Relaxed crystal structures

SiS4 (P-4c2), relaxed in r2SCAN:
{"group": "P-4c2", "cell": {"a": 7.066, "c": 7.822}, "sites": [["Si", "2c", 0, 0, 0], ["S", "8j", 0.2345, 0.0885, 0.1551]]}

SnGeI4 (P2/m), relaxed in r2SCAN:
{"group": "P2/m", "cell": {"a": 7.672, "b": 4.384, "c": 7.223, "beta": 90.35}, "sites": [["Sn", "1a", 0, 0, 0], ["Ge", "1e", 0.5, 0.5, 0], ["I", "2m", 0.348, 0, 0.242], ["I", "2n", 0.8179, 0.5, 0.2533]]}

InSnBr4 (C2/m), relaxed in r2SCAN:
{"group": "C2/m", "cell": {"a": 14.82, "b": 8.972, "c": 6.502, "beta": 88.53}, "sites": [["In", "2a", 0, 0, 0], ["In", "2b", 0, 0.5, 0], ["Sn", "4e", 0.25, 0.25, 0], ["Br", "4i", 0.1515, 0, 0.2404], ["Br", "4i", 0.1806, 0.5, 0.2605], ["Br", "8j", 0.9213, 0.2086, 0.2409]]}

YbSnCl4 (P2/m), relaxed in r2SCAN:
{"group": "P2/m", "cell": {"a": 6.01, "b": 4.135, "c": 7.259, "beta": 90.66}, "sites": [["Yb", "1a", 0, 0, 0], ["Sn", "1f", 0, 0.5, 0.5], ["Cl", "2m", 0.2452, 0, 0.3195], ["Cl", "2n", 0.2369, 0.5, 0.8467]]}

GaSnI4 (C2/m), relaxed in r2SCAN:
{"group": "C2/m", "cell": {"a": 16.627, "b": 8.575, "c": 7.672, "beta": 107.58}, "sites": [["Sn", "4h", 0, 0.2496, 0.5], ["Ga", "4i", 0.0757, 0, 0.0643], ["I", "4i", 0.1495, 0, 0.8073], ["I", "8j", 0.1326, 0.246, 0.2663], ["I", "4i", 0.1062, 0.5, 0.7293]]}

InSnI4 (Pm), relaxed in r2SCAN:
{"group": "Pm", "cell": {"a": 7.25, "b": 9.278, "c": 9.509, "beta": 114.87}, "sites": [["Sn", "2c", 0.508, 0.2674, 0.987], ["In", "1b", 0.0991, 0.5, 0.0717], ["In", "1a", 0.183, 0, 0.4267], ["I", "1a", 0.7639, 0, 0.2612], ["I", "2c", 0.3427, 0.2476, 0.3742], ["I", "1a", 0.2221, 0, 0.7329], ["I", "1b", 0.7531, 0.5, 0.2228], ["I", "1b", 0.2723, 0.5, 0.7557], ["I", "2c", 0.8028, 0.2432, 0.8641]]}

InSnI4 (P1), relaxed in r2SCAN:
{"group": "P1", "cell": {"a": 8.354, "b": 8.483, "c": 9.243, "alpha": 76.41, "beta": 76.31, "gamma": 66.87}, "sites": [["In", "1a", 0, 0, 0], ["In", "1a", 0.1314, 0.5763, 0.56], ["Sn", "1a", 0.6193, 0.6133, 0.2184], ["Sn", "1a", 0.6231, 0.6097, 0.6769], ["I", "1a", 0.3629, 0.8997, 0.9431], ["I", "1a", 0.3709, 0.8392, 0.4539], ["I", "1a", 0.4071, 0.4033, 0.2781], ["I", "1a", 0.4147, 0.4025, 0.8018], ["I", "1a", 0.8476, 0.3739, 0.4494], ["I", "1a", 0.8761, 0.9, 0.293], ["I", "1a", 0.878, 0.8937, 0.8067], ["I", "1a", 0.9007, 0.3617, 0.9431]]}

CaSnI4 (P2/m), relaxed in r2SCAN:
{"group": "P2/m", "cell": {"a": 7.905, "b": 4.525, "c": 7.243, "beta": 90.34}, "sites": [["Sn", "1a", 0, 0, 0], ["Ca", "1e", 0.5, 0.5, 0], ["I", "2m", 0.338, 0, 0.2448], ["I", "2n", 0.8282, 0.5, 0.2486]]}

MgSnI4 (P-3m1), relaxed in r2SCAN:
{"group": "P-3m1", "cell": {"a": 4.332, "c": 14.619}, "sites": [["Sn", "1a", 0, 0, 0], ["Mg", "1b", 0, 0, 0.5], ["I", "2d", "1/3", "2/3", 0.1336], ["I", "2d", "1/3", "2/3", 0.6106]]}

MgSnI4 (P2/m), relaxed in r2SCAN:
{"group": "P2/m", "cell": {"a": 7.717, "b": 4.326, "c": 7.202, "beta": 90.96}, "sites": [["Sn", "1a", 0, 0, 0], ["Mg", "1e", 0.5, 0.5, 0], ["I", "2m", 0.3535, 0, 0.2331], ["I", "2n", 0.81, 0.5, 0.2479]]}

MgSnI4 (Imma), relaxed in r2SCAN:
{"group": "Imma", "cell": {"a": 8.567, "b": 9.065, "c": 12.538}, "sites": [["Sn", "4a", 0, 0, 0], ["Mg", "4d", 0.25, 0.25, 0.75], ["I", "8h", 0, 0.9764, 0.2532], ["I", "8i", 0.2599, 0.25, 0.9861]]}

MgSnI4 (P21/m), relaxed in r2SCAN:
{"group": "P2_1/m", "cell": {"a": 15.255, "b": 4.335, "c": 7.238, "beta": 90.8}, "sites": [["Sn", "2e", 0.1308, 0.25, -0.0043], ["Mg", "2e", 0.6185, 0.25, 0.0065], ["I", "2e", 0.3058, 0.25, 0.226], ["I", "2e", 0.4616, 0.25, 0.7714], ["I", "2e", 0.7714, 0.25, 0.252], ["I", "2e", 0.9512, 0.25, 0.7392]]}
